Relaxed surfaces of VI2 (P-3m1)

Miller indices refer to the conventional cell with roughly a = 4.1 Å, c = 6.8 Å. A slab's termination, or an adsorbate's site, needn't be the most stable one. Unless it was free, the lattice is the bulk crystal's, which may come from another functional.

A (0001) slab (16 I and 8 V atoms), relaxed in r2SCAN+rVV10:
24
Lattice="7.0261 0 0 0 8.0499 0 0 0 24.5818" pbc="T T F"
I 2.367 0.025 7.28
I 5.88 1.987 7.28
I 2.367 4.05 7.28
I 5.88 6.012 7.28
V 3.548 2.044 8.904
V 0.035 3.993 8.904
V 3.548 6.069 8.904
V 0.035 8.018 8.904
I 4.729 0.025 10.528
I 1.216 1.987 10.528
I 4.729 4.05 10.528
I 1.216 6.012 10.528
I 2.401 0.025 14.054
I 5.915 1.987 14.054
I 2.401 4.05 14.054
I 5.915 6.012 14.054
V 3.582 2.044 15.678
V 0.069 3.993 15.678
V 3.582 6.069 15.678
V 0.069 8.018 15.678
I 4.763 0.025 17.302
I 1.25 1.987 17.302
I 4.763 4.05 17.302
I 1.25 6.012 17.302
